Relaxed structures: Fm-3m NaBr(100) on Fddd SrN6(011)

6 cells of NaBr(100) on 2 of SrN6(011), with [011] along [01-1]; the film is strained by −1.6% and −2.3% in the plane and +0.9% along its normal. The learned potential PET-MAD placed the film on the substrate, for up to three pairs of terminations. DFT then relaxed up to 6 Å on each side of the interface, with the rest of the substrate held and the rest of the film rigid, and the same atoms of each slab alone.

The interface (42 Br, 120 N, 42 Na and 20 Sr atoms), relaxed in r2SCAN+rVV10:
224
Lattice="0 8.1949 0 -12.2098 0 0 0 0 53.76" pbc="T T F"
N -11.638 3.419 7.028
N -5.533 3.419 7.028
N -11.258 7.518 7.04
N -5.153 7.518 7.04
N -10.655 2.915 7.378
N -4.55 2.915 7.378
N -6.134 7.008 7.388
N -0.029 7.008 7.388
N -9.641 2.421 7.747
N -3.536 2.421 7.747
N -7.146 6.509 7.751
N -1.042 6.509 7.751
Sr -7.616 3.967 8.517
Sr -1.511 3.967 8.517
Sr -9.175 8.065 8.515
Sr -3.07 8.065 8.515
N -7.017 1.387 9.005
N -0.912 1.387 9.005
N -9.778 5.483 9
N -3.673 5.483 9
N -6.107 0.883 9.535
N -0.002 0.883 9.535
N -10.684 4.977 9.534
N -4.579 4.977 9.534
N -11.301 0.357 10.05
N -5.196 0.357 10.05
N -11.592 4.448 10.052
N -5.487 4.448 10.052
N -8.268 3.553 11.065
N -2.163 3.553 11.065
N -8.523 7.644 11.062
N -2.418 7.644 11.062
N -9.157 3.008 11.594
N -3.052 3.008 11.594
N -7.633 7.102 11.592
N -1.528 7.102 11.592
N -10.046 2.49 12.15
N -3.941 2.49 12.15
N -6.742 6.588 12.15
N -0.638 6.588 12.15
Sr -6.105 4.051 12.616
Sr 0 4.051 12.616
Sr -10.684 8.148 12.616
Sr -4.579 8.148 12.616
N -6.742 1.514 13.081
N -0.638 1.514 13.081
N -10.046 5.611 13.081
N -3.941 5.611 13.081
N -7.631 0.981 13.64
N -1.526 0.981 13.64
N -9.157 5.079 13.64
N -3.053 5.079 13.64
N -8.52 0.425 14.174
N -2.415 0.425 14.174
N -8.269 4.522 14.174
N -2.164 4.522 14.174
N -11.572 3.595 15.155
N -5.467 3.595 15.155
N -11.321 7.692 15.155
N -5.216 7.692 15.155
N -10.684 3.038 15.689
N -4.579 3.038 15.689
N -6.105 7.136 15.689
N 0 7.136 15.689
N -9.795 2.506 16.248
N -3.69 2.506 16.248
N -6.994 6.604 16.248
N -0.889 6.604 16.248
Sr -7.631 4.066 16.713
Sr -1.526 4.066 16.713
Sr -9.157 8.164 16.713
Sr -3.053 8.164 16.713
N -6.994 1.529 17.179
N -0.889 1.529 17.179
N -9.795 5.627 17.179
N -3.69 5.627 17.179
N -6.105 0.997 17.737
N 0 0.997 17.737
N -10.684 5.094 17.737
N -4.579 5.094 17.737
N -11.321 0.44 18.272
N -5.216 0.44 18.272
N -11.572 4.538 18.272
N -5.467 4.538 18.272
N -8.269 3.611 19.252
N -2.164 3.611 19.252
N -8.52 7.708 19.252
N -2.415 7.708 19.252
N -9.157 3.054 19.787
N -3.053 3.054 19.787
N -7.631 7.151 19.787
N -1.526 7.151 19.787
N -10.046 2.522 20.345
N -3.941 2.522 20.345
N -6.742 6.619 20.345
N -0.638 6.619 20.345
Sr -6.105 4.082 20.811
Sr 0 4.082 20.811
Sr -10.684 8.179 20.811
Sr -4.579 8.179 20.811
N -6.775 1.54 21.21
N -10.017 5.638 21.215
N -0.62 1.552 21.327
N -3.961 5.649 21.332
N -7.643 1.029 21.805
N -9.147 5.126 21.807
N -1.527 1.023 21.851
N -3.054 5.119 21.853
N -2.149 4.569 22.349
N -8.515 0.491 22.375
N -2.43 0.474 22.351
N -8.274 4.588 22.375
N -5.546 3.53 23.339
N -11.25 7.635 23.338
N -11.542 3.779 23.376
N -5.254 7.882 23.375
N -4.586 3.061 23.828
N 0.001 7.163 23.826
N -10.667 3.188 23.888
N -6.126 7.288 23.886
N -3.634 2.61 24.328
N -0.95 6.708 24.326
N -9.79 2.617 24.415
N -7.001 6.713 24.413
Sr -9.179 0.025 24.887
Sr -3.048 0.068 24.916
Sr -7.615 4.123 24.889
Sr -1.537 4.165 24.914
N -3.643 5.727 25.241
N -0.946 1.631 25.255
N -7.228 1.585 25.747
N -9.57 5.682 25.745
N -0.012 1.13 25.774
N -4.572 5.227 25.768
N -6.146 1.218 26.055
N -10.651 5.316 26.054
N -11.319 0.613 26.3
N -5.471 4.711 26.302
N -5.092 0.853 26.373
N -11.706 4.952 26.373
Br -2.296 3.175 28.225
Br -2.304 7.271 28.213
Na -0.143 1.009 28.698
Na -4.382 1.063 28.738
Na -4.46 5.106 28.698
Na -0.217 5.161 28.738
Br -10.379 3.074 28.869
Br -6.434 7.173 28.868
Na -8.412 1.03 29.048
Br -6.445 3.05 28.994
Na -8.401 5.128 29.048
Br -10.369 7.148 28.996
Br -4.298 1.036 31.738
Br -0.309 1.044 31.721
Br -4.301 5.142 31.721
Br -0.311 5.134 31.738
Na -10.449 3.086 31.791
Na -6.367 3.082 31.849
Na -2.306 3.092 31.758
Na -10.453 7.179 31.849
Na -6.37 7.183 31.791
Na -2.303 7.189 31.764
Br -8.412 1.032 31.921
Br -8.406 5.129 31.921
Na -8.41 1.038 34.78
Na -4.34 1.038 34.78
Na -0.27 1.038 34.78
Br -10.445 3.087 34.78
Br -6.375 3.087 34.78
Br -2.305 3.087 34.78
Na -8.41 5.135 34.78
Na -4.34 5.135 34.78
Na -0.27 5.135 34.78
Br -10.445 7.184 34.78
Br -6.375 7.184 34.78
Br -2.305 7.184 34.78
Br -8.41 1.038 37.753
Br -4.34 1.038 37.753
Br -0.27 1.038 37.753
Na -10.445 3.087 37.753
Na -6.375 3.087 37.753
Na -2.305 3.087 37.753
Br -8.41 5.135 37.753
Br -4.34 5.135 37.753
Br -0.27 5.135 37.753
Na -10.445 7.184 37.753
Na -6.375 7.184 37.753
Na -2.305 7.184 37.753
Na -8.41 1.038 40.726
Na -4.34 1.038 40.726
Na -0.27 1.038 40.726
Br -10.445 3.087 40.726
Br -6.375 3.087 40.726
Br -2.305 3.087 40.726
Na -8.41 5.135 40.726
Na -4.34 5.135 40.726
Na -0.27 5.135 40.726
Br -10.445 7.184 40.726
Br -6.375 7.184 40.726
Br -2.305 7.184 40.726
Br -8.408 1.035 43.678
Br -4.338 1.035 43.678
Br -0.268 1.035 43.678
Na -10.438 3.088 43.718
Na -6.368 3.088 43.718
Na -2.298 3.088 43.718
Br -8.408 5.133 43.678
Br -4.338 5.133 43.678
Br -0.268 5.133 43.678
Na -10.438 7.185 43.718
Na -6.368 7.185 43.718
Na -2.298 7.185 43.718
Na -8.407 1.035 46.596
Na -4.337 1.035 46.596
Na -0.267 1.035 46.596
Na -8.407 5.132 46.596
Na -4.337 5.132 46.596
Na -0.267 5.132 46.596
Br -10.443 3.082 46.738
Br -6.373 3.082 46.738
Br -2.303 3.082 46.738
Br -10.443 7.179 46.738
Br -6.373 7.179 46.738
Br -2.303 7.179 46.738

The strained slab of Fm-3m NaBr(100) alone (42 Br and 42 Na atoms), relaxed in r2SCAN+rVV10:
84
Lattice="0 8.1949 0 -12.2098 0 0 0 0 32" pbc="T T F"
Br -10.441 3.085 7.02
Br -6.373 3.094 7.025
Br -2.305 3.085 7.033
Br -10.444 7.186 7.02
Br -6.371 7.189 7.026
Br -2.305 7.186 7.016
Na -8.408 1.04 7.17
Na -4.339 1.045 7.163
Na -0.268 1.038 7.169
Na -8.403 5.141 7.161
Na -4.332 5.141 7.179
Na -0.268 5.136 7.159
Na -10.447 3.091 10.025
Na -6.378 3.089 10.027
Na -2.306 3.089 10.038
Na -10.448 7.186 10.024
Na -6.376 7.188 10.032
Na -2.31 7.189 10.027
Br -8.413 1.041 10.079
Br -4.341 1.036 10.076
Br -0.272 1.042 10.078
Br -8.413 5.138 10.073
Br -4.343 5.137 10.079
Br -0.276 5.14 10.069
Na -8.414 1.044 13.026
Na -4.344 1.044 13.026
Na -0.274 1.044 13.026
Br -10.449 3.093 13.026
Br -6.379 3.093 13.026
Br -2.309 3.093 13.026
Na -8.414 5.141 13.026
Na -4.344 5.141 13.026
Na -0.274 5.141 13.026
Br -10.449 7.19 13.026
Br -6.379 7.19 13.026
Br -2.309 7.19 13.026
Br -8.414 1.044 15.999
Br -4.344 1.044 15.999
Br -0.274 1.044 15.999
Na -10.449 3.093 15.999
Na -6.379 3.093 15.999
Na -2.309 3.093 15.999
Br -8.414 5.141 15.999
Br -4.344 5.141 15.999
Br -0.274 5.141 15.999
Na -10.449 7.19 15.999
Na -6.379 7.19 15.999
Na -2.309 7.19 15.999
Na -8.414 1.044 18.972
Na -4.344 1.044 18.972
Na -0.274 1.044 18.972
Br -10.449 3.093 18.972
Br -6.379 3.093 18.972
Br -2.309 3.093 18.972
Na -8.414 5.141 18.972
Na -4.344 5.141 18.972
Na -0.274 5.141 18.972
Br -10.449 7.19 18.972
Br -6.379 7.19 18.972
Br -2.309 7.19 18.972
Br -8.412 1.041 21.924
Br -4.343 1.041 21.924
Br -0.273 1.041 21.924
Br -8.412 5.139 21.924
Br -4.343 5.139 21.924
Br -0.273 5.139 21.924
Na -10.442 3.094 21.964
Na -6.372 3.094 21.964
Na -2.302 3.094 21.964
Na -10.442 7.191 21.964
Na -6.372 7.191 21.964
Na -2.302 7.191 21.964
Na -8.411 1.041 24.842
Na -4.341 1.041 24.842
Na -0.271 1.041 24.842
Na -8.411 5.138 24.842
Na -4.341 5.138 24.842
Na -0.271 5.138 24.842
Br -10.447 3.088 24.984
Br -6.377 3.088 24.984
Br -2.307 3.088 24.984
Br -10.447 7.185 24.984
Br -6.377 7.185 24.984
Br -2.307 7.185 24.984
